Relaxed structures from a DFT study of these cases:
- (cyclopentadienyl)tris(dimethylamido)hafnium adsorbed on a full inhibitor layer of benzenethiol (bound by PhSH + NH2* → C6H5S* + NH3; 3.4 per nm²) on amorphous Si3N4 with 4.3 NH2 and 4.3 NH per nm²
- the reaction [C6H5S]* + HfCp(NMe2)3 → NMe2* + [C6H5S]Hf(C5H5)(NMe2)2 (HfCp(NMe2)3 = (cyclopentadienyl)tris(dimethylamido)hafnium) at a full inhibitor layer of benzenethiol (bound by PhSH + NH2* → C6H5S* + NH3; 3.4 per nm²) on amorphous Si3N4 with 4.3 NH2 and 4.3 NH per nm²
- the reaction N-H* + HfCp(NMe2)3 → N-Hf(C5H5)(NMe2)2* + HNMe2 (HfCp(NMe2)3 = (cyclopentadienyl)tris(dimethylamido)hafnium) at a full inhibitor layer of benzenethiol (bound by PhSH + NH2* → C6H5S* + NH3; 3.4 per nm²) on amorphous Si3N4 with 4.3 NH2 and 4.3 NH per nm²
- (cyclopentadienyl)tris(dimethylamido)hafnium adsorbed on a full inhibitor layer of benzenethiol (bound by PhSH + NH2* → C6H5S* + NH3; 3.4 per nm²), less one molecule per cell, on amorphous Si3N4 with 4.3 NH2 and 4.3 NH per nm²
- the reaction N-H* + HfCp(NMe2)3 → N-Hf(C5H5)(NMe2)2* + HNMe2 (HfCp(NMe2)3 = (cyclopentadienyl)tris(dimethylamido)hafnium) at a full inhibitor layer of benzenethiol (bound by PhSH + NH2* → C6H5S* + NH3; 3.4 per nm²), less one molecule per cell, on amorphous Si3N4 with 4.3 NH2 and 4.3 NH per nm²
- the reaction [C6H5S]* + HfCp(NMe2)3 → NMe2* + [C6H5S]Hf(C5H5)(NMe2)2 (HfCp(NMe2)3 = (cyclopentadienyl)tris(dimethylamido)hafnium) at a full inhibitor layer of benzenethiol (bound by PhSH + NH2* → C6H5S* + NH3; 3.4 per nm²), less one molecule per cell, on amorphous Si3N4 with 4.3 NH2 and 4.3 NH per nm²

They can include metastable forms and reference structures, such as a clean host or a free molecule. Learned potentials proposed many of the starting structures, and made any amorphous part.

A slab (C35H63HfN45S4Si31), relaxed in r2SCAN+rVV10 with the first 39 atoms held:
179
Lattice="10.7284 0 0 0.5929 10.8538 0 0 0 32.5" pbc="T T F"
H 2.188 4.547 6
H 5.754 2.33 6.18
H 10.494 4.261 6.169
H 3.997 7.335 6.398
H 6.981 8.052 6.418
H 3.483 2.948 6.589
H 6.258 10.457 6.727
H 5.228 4.859 6.786
Si 1.007 4.577 6.898
H 1.956 8.568 7.009
H 10.335 1.802 7.179
N 3.734 6.919 7.282
Si 5.192 1.868 7.478
N 3.711 2.662 7.536
N 8.811 6.255 7.483
H 2.967 10.382 7.474
N 5.474 0.144 7.553
H 8.732 0.884 7.606
H 11.187 8.916 7.608
N 0.959 6.191 7.706
Si 7.428 7.49 7.714
N 8.138 0.096 7.828
Si 4.791 5.75 7.882
Si 2.231 7.385 7.867
N 10.335 8.554 8.019
N 1.193 3.546 8.275
Si 10.277 6.88 8.401
N 3.258 10.443 8.433
Si 10.619 2.415 8.501
N 6.178 6.616 8.522
Si 6.697 0.455 8.707
N 6.376 2.136 8.839
Si 2.889 3.427 8.774
Si 9.291 9.658 8.783
Si 8.696 4.95 8.914
N 7.897 8.588 8.904
N 9.094 3.269 8.985
N 3.942 4.813 9.137
N 2.371 7.853 9.543
Si 2.258 0.799 9.618
N 0.539 1.143 9.557
Si 3.479 9.261 9.636
Si 7.493 3.032 9.838
N 9.8 5.953 9.77
N 7.271 4.74 9.888
N 3.061 2.279 10.021
N 4.978 8.646 10.031
Si 6.638 8.918 10.037
Si 6.424 6.199 10.214
N 7.103 10.531 10.338
N 9.646 10.534 10.31
Si 3.934 5.082 10.828
N 3.405 10.56 10.81
Si 10.52 0.291 10.901
Si 1.977 7.064 11.098
N 7.031 7.589 11.093
N 5.009 6.283 11.229
N 2.32 5.338 11.303
Si 10.055 5.761 11.426
N 7.765 2.472 11.468
Si 8.426 10.328 11.5
Si 4.706 7.935 11.634
N 0.96 9.714 11.62
Si 3.637 2.446 11.653
N 4.633 3.794 11.673
N 11.107 7.087 11.666
N 10.556 4.124 11.777
N 3.036 7.992 12.14
N 4.734 1.244 12.185
N 10.481 1.392 12.264
Si 9.435 2.808 12.287
N 8.955 8.852 12.339
Si 4.364 10.693 12.252
Si 1.447 4.25 12.382
Si 10.634 8.575 12.384
Si 6.444 1.733 12.52
N 8.761 6.03 12.497
Si 7.926 7.49 12.528
H 4.875 4.114 12.608
N 5.27 9.272 12.618
N 2.215 2.698 12.654
Si 2.125 9.345 12.842
N 7.382 0.365 12.884
H 8.595 5.29 13.18
Si 1.244 1.359 13.281
N 2.931 10.814 13.331
H 5.481 9.163 13.607
H 7.891 10.672 13.729
N 9.065 3.383 13.839
N 0.849 8.73 13.846
S 1.131 5.242 14.29
S 6.099 2.859 14.359
H 8.307 3.032 14.404
H 9.817 3.772 14.396
S 6.795 7.39 14.367
H 0.947 7.896 14.414
H 3.935 1.064 15.065
C 2.629 5.279 15.246
H 2.768 7.43 15.201
S 0.425 1.624 15.283
C 6.032 1.405 15.389
H 9.229 8.654 15.358
C 4.837 0.707 15.542
H 2.763 3.158 15.471
C 8.075 6.84 15.479
C 3.16 6.515 15.627
C 3.172 4.112 15.776
H 7.149 4.931 15.783
C 9.141 7.675 15.813
H 8.137 1.466 15.883
H 1.273 9.664 15.873
C 7.196 0.941 16.011
C 7.973 5.577 16.059
C 5.403 10.39 16.289
H 4.467 9.856 16.387
C 1.348 0.732 16.529
C 4.191 6.576 16.554
C 1.804 10.202 16.649
C 4.197 4.18 16.711
C 10.097 7.237 16.721
H 4.595 7.54 16.84
C 7.748 10.627 16.762
C 6.56 9.919 16.897
C 8.933 5.149 16.968
H 10.923 7.89 16.976
H 4.586 3.26 17.132
C 4.702 5.41 17.111
H 8.656 10.262 17.227
C 9.998 5.977 17.302
H 8.849 4.16 17.411
C 1.993 1.45 17.538
H 2.062 2.527 17.471
H 6.544 8.995 17.464
H 5.504 5.465 17.838
H 2.221 8.472 17.847
C 2.324 9.549 17.762
H 10.753 5.641 18.002
H 9.574 1.278 18.133
H 6.237 2.07 18.242
C 2.519 0.788 18.642
H 10.547 3.371 18.751
C 2.983 10.263 18.757
C 9.407 1.09 19.206
H 8.581 0.387 19.305
C 5.892 2.012 19.263
H 7.292 5.078 19.326
H 3.032 1.355 19.411
H 10.316 0.599 19.583
H 4.996 4.02 19.639
H 3.392 9.751 19.62
C 10.278 3.21 19.807
H 7.055 10.791 19.839
N 9.135 2.32 19.925
C 5.248 3.034 19.998
C 6.021 0.885 20.11
H 8.296 6.309 20.077
H 0.441 2.78 20.29
H 10.068 4.176 20.268
C 7.443 5.637 20.254
H 6.554 6.27 20.419
Hf 7.515 2.73 21.102
C 4.977 2.536 21.298
C 5.455 1.208 21.364
N 7.696 4.743 21.363
H 4.498 3.085 22.095
H 5.413 0.558 22.226
H 10.062 1.508 22.336
H 8.858 6.13 22.45
C 7.981 5.477 22.576
N 8.122 2.05 22.924
H 7.14 6.126 22.87
C 9.422 1.481 23.219
H 8.187 4.79 23.397
H 9.34 0.435 23.55
H 6.297 2.465 23.891
H 9.926 2.035 24.026
C 7.269 2.01 24.093
H 7.094 0.979 24.442
H 7.718 2.561 24.933

A slab (C35H63HfN45S4Si31), relaxed in r2SCAN+rVV10 with the first 39 atoms held:
179
Lattice="10.7284 0 0 0.5929 10.8538 0 0 0 32.5" pbc="T T F"
H 2.188 4.547 6
H 5.754 2.33 6.18
H 10.494 4.261 6.169
H 3.997 7.335 6.398
H 6.981 8.052 6.418
H 3.483 2.948 6.589
H 6.258 10.457 6.727
H 5.228 4.859 6.786
Si 1.007 4.577 6.898
H 1.956 8.568 7.009
H 10.335 1.802 7.179
N 3.734 6.919 7.282
Si 5.192 1.868 7.478
N 3.711 2.662 7.536
N 8.811 6.255 7.483
H 2.967 10.382 7.474
N 5.474 0.144 7.553
H 8.732 0.884 7.606
H 11.187 8.916 7.608
N 0.959 6.191 7.706
Si 7.428 7.49 7.714
N 8.138 0.096 7.828
Si 4.791 5.75 7.882
Si 2.231 7.385 7.867
N 10.335 8.554 8.019
N 1.193 3.546 8.275
Si 10.277 6.88 8.401
N 3.258 10.443 8.433
Si 10.619 2.415 8.501
N 6.178 6.616 8.522
Si 6.697 0.455 8.707
N 6.376 2.136 8.839
Si 2.889 3.427 8.774
Si 9.291 9.658 8.783
Si 8.696 4.95 8.914
N 7.897 8.588 8.904
N 9.094 3.269 8.985
N 3.942 4.813 9.137
N 2.371 7.853 9.543
Si 2.257 0.799 9.615
N 0.538 1.14 9.553
Si 3.48 9.26 9.633
Si 7.495 3.031 9.839
N 9.8 5.954 9.773
N 7.271 4.74 9.888
N 3.06 2.278 10.02
N 4.979 8.643 10.021
Si 6.64 8.919 10.038
Si 6.425 6.199 10.214
N 7.104 10.532 10.34
N 9.644 10.531 10.313
Si 3.933 5.086 10.827
N 3.406 10.56 10.806
Si 10.522 0.284 10.897
Si 1.974 7.067 11.1
N 7.034 7.589 11.092
N 5.01 6.284 11.23
N 2.319 5.34 11.304
Si 10.053 5.763 11.43
N 7.773 2.472 11.468
Si 8.424 10.333 11.509
Si 3.64 2.448 11.65
Si 4.706 7.938 11.626
N 0.96 9.708 11.62
N 4.633 3.797 11.668
N 11.106 7.086 11.676
N 10.558 4.13 11.789
N 3.039 7.992 12.138
N 4.738 1.248 12.185
Si 4.368 10.695 12.242
N 10.489 1.389 12.253
Si 9.445 2.803 12.283
N 8.952 8.856 12.35
Si 1.454 4.254 12.389
Si 10.632 8.576 12.396
Si 6.446 1.747 12.528
N 8.758 6.032 12.504
Si 7.922 7.493 12.531
H 4.877 4.113 12.605
N 5.273 9.278 12.599
N 2.218 2.698 12.65
Si 2.128 9.343 12.841
N 7.381 0.376 12.896
H 8.586 5.296 13.186
Si 1.25 1.357 13.268
N 2.936 10.814 13.322
H 5.543 9.171 13.573
H 7.878 10.683 13.74
N 0.855 8.733 13.849
N 9.096 3.355 13.851
S 6.118 2.926 14.33
S 1.174 5.228 14.317
H 8.418 2.906 14.445
H 9.869 3.745 14.379
S 6.778 7.398 14.364
H 0.943 7.916 14.442
H 4.053 0.91 14.852
H 2.835 7.383 15.216
S 0.431 1.588 15.271
C 2.681 5.235 15.267
C 6.025 1.538 15.448
C 4.904 0.712 15.49
H 2.807 3.11 15.491
C 8.127 7.135 15.497
H 7.786 5.02 15.637
C 3.227 6.467 15.641
H 8.683 9.21 15.556
C 3.218 4.063 15.795
H 1.399 9.621 15.8
C 8.888 8.217 15.934
C 8.39 5.853 15.981
C 7.09 1.303 16.319
H 7.967 1.937 16.296
H 4.593 9.85 16.377
C 5.466 10.489 16.367
C 1.379 0.702 16.499
C 4.274 6.52 16.553
C 1.894 10.167 16.592
C 4.254 4.125 16.72
H 4.696 7.481 16.828
C 9.437 5.661 16.872
C 9.902 8.019 16.862
H 4.649 3.204 17.136
C 4.783 5.35 17.105
C 7.029 0.256 17.231
H 9.672 4.661 17.215
H 10.469 8.87 17.218
C 6.52 10.263 17.244
C 10.191 6.74 17.319
C 1.976 1.426 17.531
H 2.018 2.504 17.473
C 2.402 9.516 17.711
H 5.595 5.397 17.822
H 2.327 8.435 17.776
H 7.854 0.104 17.919
H 10.179 2.593 17.868
H 6.484 9.429 17.937
H 10.999 6.582 18.024
H 7.804 3.797 18.278
H 0.996 4.359 18.517
C 2.488 0.769 18.644
C 9.499 2.413 18.689
C 2.996 10.239 18.741
C 8.246 3.033 18.9
H 2.557 3.834 19.167
H 7.627 6.602 19.223
H 2.944 1.348 19.439
C 1.68 4.469 19.363
H 2.048 5.51 19.357
H 3.388 9.727 19.612
C 9.706 1.479 19.736
H 10.579 0.851 19.851
H 6.949 5.158 20.004
H 9.752 7.485 20.006
C 7.677 2.487 20.072
C 7.594 6.022 20.16
H 6.728 2.762 20.508
C 8.578 1.525 20.588
N 1.04 4.137 20.617
N 8.921 5.621 20.577
Hf 9.76 3.773 20.823
H 7.116 6.659 20.919
C 9.714 6.805 20.871
H 10.737 6.533 21.139
H 8.433 0.94 21.483
H 2.837 3.508 21.542
C 2.005 4.214 21.695
H 9.281 7.374 21.708
H 2.453 5.219 21.761
H 10.616 1.68 22.722
H 1.537 3.991 22.653
N 9.646 3.547 22.842
H 8.679 5.335 23.333
C 10.123 2.326 23.456
C 9.025 4.42 23.813
H 9.308 1.747 23.919
H 10.86 2.537 24.246
H 8.161 3.941 24.299
H 9.73 4.695 24.612

A slab (C35H63HfN45S4Si31), relaxed in r2SCAN+rVV10 with the first 39 atoms held:
179
Lattice="10.7284 0 0 0.5929 10.8538 0 0 0 32.5" pbc="T T F"
H 2.188 4.547 6
H 5.754 2.33 6.18
H 10.494 4.261 6.169
H 3.997 7.335 6.398
H 6.981 8.052 6.418
H 3.483 2.948 6.589
H 6.258 10.457 6.727
H 5.228 4.859 6.786
Si 1.007 4.577 6.898
H 1.956 8.568 7.009
H 10.335 1.802 7.179
N 3.734 6.919 7.282
Si 5.192 1.868 7.478
N 3.711 2.662 7.536
N 8.811 6.255 7.483
H 2.967 10.382 7.474
N 5.474 0.144 7.553
H 8.732 0.884 7.606
H 11.187 8.916 7.608
N 0.959 6.191 7.706
Si 7.428 7.49 7.714
N 8.138 0.096 7.828
Si 4.791 5.75 7.882
Si 2.231 7.385 7.867
N 10.335 8.554 8.019
N 1.193 3.546 8.275
Si 10.277 6.88 8.401
N 3.258 10.443 8.433
Si 10.619 2.415 8.501
N 6.178 6.616 8.522
Si 6.697 0.455 8.707
N 6.376 2.136 8.839
Si 2.889 3.427 8.774
Si 9.291 9.658 8.783
Si 8.696 4.95 8.914
N 7.897 8.588 8.904
N 9.094 3.269 8.985
N 3.942 4.813 9.137
N 2.371 7.853 9.543
Si 2.257 0.8 9.615
N 0.539 1.141 9.554
Si 3.479 9.26 9.632
Si 7.495 3.031 9.839
N 9.8 5.953 9.773
N 7.271 4.739 9.889
N 3.06 2.279 10.02
N 4.979 8.644 10.02
Si 6.639 8.919 10.037
Si 6.425 6.199 10.213
N 7.104 10.531 10.34
N 9.645 10.533 10.313
Si 3.933 5.085 10.827
N 3.405 10.561 10.805
Si 10.524 0.284 10.898
Si 1.975 7.065 11.1
N 7.034 7.588 11.089
N 5.01 6.285 11.228
N 2.32 5.34 11.307
Si 10.053 5.761 11.43
N 7.774 2.472 11.47
Si 8.425 10.332 11.507
Si 3.64 2.449 11.65
Si 4.706 7.938 11.625
N 0.961 9.707 11.619
N 4.635 3.796 11.669
N 11.107 7.084 11.674
N 10.557 4.128 11.789
N 3.039 7.992 12.138
N 4.737 1.249 12.185
Si 4.367 10.695 12.24
N 10.491 1.386 12.259
Si 9.446 2.801 12.287
N 8.953 8.855 12.346
Si 1.452 4.254 12.39
Si 10.633 8.574 12.391
Si 6.447 1.743 12.526
N 8.757 6.031 12.502
Si 7.923 7.493 12.526
H 4.876 4.114 12.605
N 5.273 9.279 12.597
N 2.219 2.7 12.652
Si 2.129 9.342 12.841
N 7.382 0.373 12.895
H 8.589 5.299 13.191
Si 1.252 1.358 13.273
N 2.937 10.813 13.324
H 5.539 9.173 13.572
H 7.873 10.676 13.736
N 0.853 8.73 13.846
N 9.103 3.349 13.858
S 6.125 2.918 14.332
S 1.163 5.23 14.317
S 6.766 7.401 14.347
H 9.87 3.753 14.385
H 0.944 7.91 14.436
H 8.421 2.908 14.452
H 4.093 0.876 14.827
H 2.817 7.392 15.229
S 0.473 1.599 15.296
C 2.676 5.242 15.255
C 4.942 0.681 15.469
C 6.046 1.531 15.451
H 2.812 3.117 15.454
C 8.087 7.088 15.498
H 8.766 9.128 15.528
C 3.22 6.473 15.634
H 7.625 4.998 15.659
C 3.225 4.067 15.763
H 1.259 9.623 15.817
C 8.898 8.133 15.935
C 8.261 5.803 16.012
C 7.102 1.309 16.339
H 7.965 1.965 16.339
H 4.648 9.791 16.319
C 5.513 10.444 16.328
C 1.416 0.652 16.486
C 4.276 6.521 16.536
C 1.832 10.127 16.584
C 4.272 4.125 16.675
H 4.694 7.48 16.821
C 9.859 7.897 16.91
C 9.251 5.573 16.957
H 4.674 3.202 17.081
C 4.799 5.348 17.067
C 7.053 0.24 17.226
C 6.564 10.22 17.209
H 9.402 4.572 17.341
H 10.459 8.721 17.275
H 2.255 2.392 17.423
C 10.042 6.618 17.42
C 2.124 1.322 17.484
H 2.201 8.358 17.737
C 2.353 9.431 17.67
H 5.617 5.391 17.776
H 7.873 0.089 17.919
H 6.542 9.37 17.883
H 10.173 2.577 18.013
H 10.781 6.434 18.191
H 1.09 4.008 18.254
H 7.671 3.414 18.534
H 2.082 5.451 18.457
C 2.645 0.621 18.565
C 3.053 10.102 18.668
C 9.646 2.478 18.952
C 1.715 4.545 18.967
H 7.187 6.528 19.035
C 8.327 2.903 19.223
H 2.608 3.932 19.176
H 3.198 1.158 19.329
H 3.454 9.556 19.515
H 9.147 7.77 19.828
H 6.726 5.022 19.859
C 7.206 5.99 19.999
C 10.157 1.861 20.12
H 0.416 1.433 20.221
N 0.991 4.866 20.178
N 8.555 5.842 20.487
H 2.04 6.679 20.511
C 8.016 2.547 20.556
H 6.588 6.57 20.703
C 9.135 7.152 20.738
Hf 9.835 4.281 20.785
C 1.822 5.72 21.011
C 9.147 1.898 21.11
H 7.088 2.75 21.071
H 10.166 7.07 21.096
H 2.794 5.245 21.222
H 8.563 7.699 21.503
H 1.337 5.935 21.964
H 9.229 1.516 22.117
H 0.977 3.129 22.678
N 10.082 4.46 22.796
H 8.497 5.739 23.269
C 0.374 3.652 23.428
C 9.266 5.149 23.769
H 1.065 4.268 24.026
H 10.674 2.894 24.104
H 9.873 5.829 24.39
H 8.767 4.449 24.458

A slab (C29H60HfN46S3Si31), relaxed in r2SCAN+rVV10 with the first 39 atoms held:
170
Lattice="10.7284 0 0 0.5929 10.8538 0 0 0 30" pbc="T T F"
H 2.188 4.547 6
H 5.754 2.33 6.18
H 10.494 4.261 6.169
H 3.997 7.335 6.398
H 6.981 8.052 6.418
H 3.483 2.948 6.589
H 6.258 10.457 6.727
H 5.228 4.859 6.786
Si 1.007 4.577 6.898
H 1.956 8.568 7.009
H 10.335 1.802 7.178
N 3.734 6.919 7.282
Si 5.192 1.868 7.478
N 3.711 2.662 7.536
N 8.811 6.255 7.483
H 2.967 10.382 7.474
N 5.474 0.144 7.553
H 8.732 0.884 7.606
H 11.187 8.916 7.608
N 0.959 6.191 7.706
Si 7.428 7.49 7.714
N 8.138 0.096 7.828
Si 4.791 5.75 7.882
Si 2.231 7.385 7.867
N 10.335 8.554 8.019
N 1.193 3.546 8.275
Si 10.277 6.88 8.401
N 3.258 10.443 8.433
Si 10.619 2.415 8.501
N 6.178 6.616 8.522
Si 6.697 0.455 8.707
N 6.376 2.136 8.839
Si 2.889 3.427 8.774
Si 9.291 9.658 8.783
Si 8.696 4.95 8.914
N 7.897 8.588 8.904
N 9.094 3.269 8.985
N 3.942 4.813 9.137
N 2.371 7.853 9.543
N 0.543 1.14 9.547
Si 2.261 0.8 9.613
Si 3.481 9.262 9.633
Si 7.49 3.031 9.847
N 9.799 5.958 9.777
N 7.273 4.741 9.894
N 3.071 2.274 10.01
N 4.981 8.645 10.028
Si 6.64 8.919 10.036
Si 6.423 6.2 10.215
N 7.104 10.531 10.337
N 9.647 10.536 10.307
Si 3.931 5.088 10.829
N 3.415 10.563 10.801
Si 10.524 0.291 10.895
Si 1.972 7.071 11.105
N 7.039 7.591 11.091
N 5.009 6.289 11.232
N 2.317 5.345 11.316
Si 10.048 5.764 11.435
N 7.755 2.473 11.487
Si 8.429 10.335 11.497
Si 3.642 2.454 11.64
Si 4.702 7.943 11.63
N 0.961 9.711 11.618
N 4.643 3.798 11.656
N 11.106 7.085 11.693
N 10.536 4.128 11.797
N 3.037 7.997 12.145
N 4.737 1.253 12.187
N 10.483 1.393 12.241
Si 4.366 10.7 12.247
Si 9.434 2.793 12.301
N 8.962 8.86 12.346
Si 1.441 4.245 12.382
Si 10.644 8.581 12.407
Si 6.435 1.731 12.534
N 8.753 6.037 12.511
Si 7.93 7.504 12.524
N 2.219 2.708 12.62
H 4.903 4.1 12.593
N 5.278 9.277 12.614
Si 2.134 9.364 12.841
N 7.376 0.362 12.892
H 8.559 5.303 13.187
Si 1.258 1.374 13.264
N 2.948 10.821 13.309
H 5.431 9.159 13.612
H 7.78 10.606 13.675
N 9.069 3.292 13.884
N 0.869 8.764 13.866
S 1.039 5.162 14.318
S 6.082 2.829 14.411
H 8.303 2.95 14.447
H 9.744 3.847 14.397
S 6.795 7.427 14.372
H 0.998 7.961 14.471
H 3.343 6.902 14.636
N 0.811 1.566 14.895
H 10.637 1.982 15.082
H 9.319 8.632 15.189
H 3.441 2.027 15.284
C 5.503 1.434 15.366
C 2.424 5.128 15.431
C 3.357 6.166 15.433
H 0.91 0.728 15.451
C 8.052 6.922 15.526
H 7.469 0.608 15.633
C 4.153 1.316 15.681
C 9.175 7.718 15.755
C 6.417 0.502 15.869
H 6.998 5.132 16.075
C 7.87 5.749 16.259
H 1.74 3.347 16.405
C 2.451 4.164 16.439
C 3.724 0.281 16.504
C 4.289 6.25 16.461
H 5.004 7.064 16.465
C 10.127 7.32 16.685
C 6.571 10.311 16.672
H 2.671 0.204 16.752
H 8.678 2.191 16.776
H 11.011 7.931 16.832
C 5.222 10.204 16.998
H 9.573 10.365 16.963
H 7.284 9.588 17.052
C 8.811 5.38 17.216
C 9.458 1.667 17.311
C 9.615 0.264 17.406
C 9.945 6.157 17.424
C 3.395 4.251 17.454
C 4.305 5.303 17.479
H 4.879 9.394 17.633
H 8.653 4.477 17.797
C 10.503 2.273 18.054
H 6.553 3.491 18.141
C 0.022 0.006 18.211
H 6.506 1.723 18.231
H 10.665 3.335 18.166
H 3.416 3.491 18.228
H 10.69 5.857 18.153
H 5.028 5.382 18.282
H 0.994 9.887 18.487
C 0.57 1.247 18.609
C 6.499 2.636 18.834
H 8.066 8.501 18.935
H 1.433 1.384 19.242
H 9.776 8.858 19.212
H 5.515 2.684 19.327
Hf 8.963 1.153 19.716
C 8.782 8.936 19.651
N 7.568 2.633 19.811
H 6.365 9.974 19.862
N 8.453 10.306 19.981
H 7.582 4.729 20.132
H 8.761 8.296 20.546
C 7.12 10.368 20.56
C 7.494 3.781 20.687
H 6.257 0.541 20.81
H 0.251 3.126 20.846
H 6.531 3.813 21.221
H 8.29 3.745 21.431
N 9.934 1.414 21.488
H 7.059 9.764 21.478
C 0.186 2.455 21.707
H 1.192 2.044 21.89
H 9.672 10.632 22.481
H 10.655 3.072 22.58
C 9.824 0.556 22.65
H 0.054 0.066 22.884
H 9.529 1.128 23.542

A slab (C29H60HfN46S3Si31), relaxed in r2SCAN+rVV10 with the first 39 atoms held:
170
Lattice="10.7284 0 0 0.5929 10.8538 0 0 0 30" pbc="T T F"
H 2.188 4.547 6
H 5.754 2.33 6.18
H 10.494 4.261 6.169
H 3.997 7.335 6.398
H 6.981 8.052 6.418
H 3.483 2.948 6.589
H 6.258 10.457 6.727
H 5.228 4.859 6.786
Si 1.007 4.577 6.898
H 1.956 8.568 7.009
H 10.335 1.802 7.178
N 3.734 6.919 7.282
Si 5.192 1.868 7.478
N 3.711 2.662 7.536
N 8.811 6.255 7.483
H 2.967 10.382 7.474
N 5.474 0.144 7.553
H 8.732 0.884 7.606
H 11.187 8.916 7.608
N 0.959 6.191 7.706
Si 7.428 7.49 7.714
N 8.138 0.096 7.828
Si 4.791 5.75 7.882
Si 2.231 7.385 7.867
N 10.335 8.554 8.019
N 1.193 3.546 8.275
Si 10.277 6.88 8.401
N 3.258 10.443 8.433
Si 10.619 2.415 8.501
N 6.178 6.616 8.522
Si 6.697 0.455 8.707
N 6.376 2.136 8.839
Si 2.889 3.427 8.774
Si 9.291 9.658 8.783
Si 8.696 4.95 8.914
N 7.897 8.588 8.904
N 9.094 3.269 8.985
N 3.942 4.813 9.137
N 2.371 7.853 9.543
N 0.543 1.136 9.543
Si 2.259 0.799 9.611
Si 3.481 9.26 9.632
Si 7.489 3.033 9.841
N 9.797 5.961 9.778
N 7.273 4.742 9.891
N 3.07 2.272 10.008
N 4.983 8.647 10.032
Si 6.644 8.921 10.04
Si 6.426 6.202 10.216
N 7.107 10.533 10.342
N 9.646 10.534 10.306
Si 3.931 5.086 10.828
N 3.408 10.56 10.801
Si 10.521 0.289 10.89
Si 1.974 7.067 11.106
N 7.04 7.592 11.097
N 5.011 6.285 11.233
N 2.315 5.34 11.309
Si 10.047 5.765 11.436
N 7.748 2.475 11.478
Si 8.432 10.343 11.507
Si 3.634 2.448 11.639
Si 4.705 7.938 11.632
N 0.962 9.716 11.63
N 4.634 3.795 11.665
N 11.109 7.083 11.698
N 10.536 4.129 11.789
N 3.039 7.993 12.146
N 4.735 1.246 12.172
N 10.469 1.397 12.226
Si 4.366 10.694 12.239
Si 9.424 2.798 12.29
N 8.971 8.867 12.343
Si 1.44 4.237 12.378
Si 10.649 8.581 12.412
Si 6.427 1.737 12.524
N 8.749 6.039 12.511
Si 7.937 7.514 12.529
N 2.211 2.693 12.615
H 4.859 4.111 12.606
N 5.278 9.272 12.616
Si 2.137 9.36 12.849
N 7.373 0.375 12.901
H 8.586 5.315 13.206
Si 1.232 1.365 13.253
N 2.952 10.822 13.315
H 5.418 9.165 13.617
H 7.845 10.657 13.726
N 9.068 3.279 13.877
N 0.878 8.744 13.872
S 1.109 5.157 14.322
S 6.036 2.881 14.372
H 8.21 3.092 14.377
H 9.759 3.798 14.406
S 6.868 7.527 14.414
H 1.016 7.916 14.443
H 3.487 6.752 14.709
N 0.684 1.546 14.844
H 3.826 1.092 14.936
H 10.432 1.737 14.987
C 5.881 1.46 15.436
C 2.532 4.94 15.368
C 3.519 5.926 15.414
H 9.397 8.562 15.42
C 4.682 0.755 15.504
H 1.052 0.926 15.55
C 8.111 6.841 15.495
H 7.046 4.995 15.743
C 9.243 7.577 15.847
C 7.917 5.568 16.03
C 6.972 1.047 16.205
H 7.909 1.59 16.154
H 1.809 3.107 16.205
C 2.577 3.868 16.26
H 4.262 9.898 16.294
C 5.186 10.463 16.286
C 4.531 5.841 16.362
H 5.288 6.615 16.402
C 10.184 7.024 16.709
H 2.149 9.564 16.723
C 8.853 5.033 16.908
H 11.079 7.584 16.963
H 10.262 9.889 17.024
C 6.27 10.047 17.05
C 7.449 10.781 17.021
C 3.606 3.786 17.191
C 9.991 5.755 17.244
H 8.698 4.038 17.313
C 4.581 4.774 17.251
C 1.684 10.336 17.319
C 11.019 10.499 17.492
H 8.288 10.472 17.628
H 6.203 9.153 17.66
H 3.641 2.945 17.875
H 10.734 5.325 17.903
H 5.378 4.716 17.984
H 3.845 7.926 18
C 1.743 0.499 18.055
H 2.81 0.644 18.131
C 10.214 0.766 18.333
H 2.055 6.289 18.525
H 9.204 8.745 18.644
H 9.256 1.143 18.664
C 0.75 1.292 18.681
C 3.724 8.286 19.033
H 4.048 9.33 19.07
H 0.934 2.145 19.316
C 1.959 6.752 19.52
N 2.361 8.142 19.502
H 4.423 7.709 19.66
C 9.027 8.691 19.717
H 0.922 6.663 19.849
Hf 1.248 9.821 19.776
H 8.751 7.649 19.94
H 8.152 9.315 19.961
H 2.591 6.163 20.203
N 10.197 9.095 20.471
N 2.096 10.593 21.458
H 10.773 1.255 21.552
H 3.657 9.221 21.713
C 9.937 8.937 21.894
H 1.666 1.775 22.047
C 0.955 0.934 22.066
H 9.714 7.888 22.14
H 3.477 0.033 22.172
H 9.066 9.532 22.21
C 3.268 10.132 22.169
H 10.8 9.247 22.483
H 0.687 0.758 23.119
H 3.034 9.91 23.221
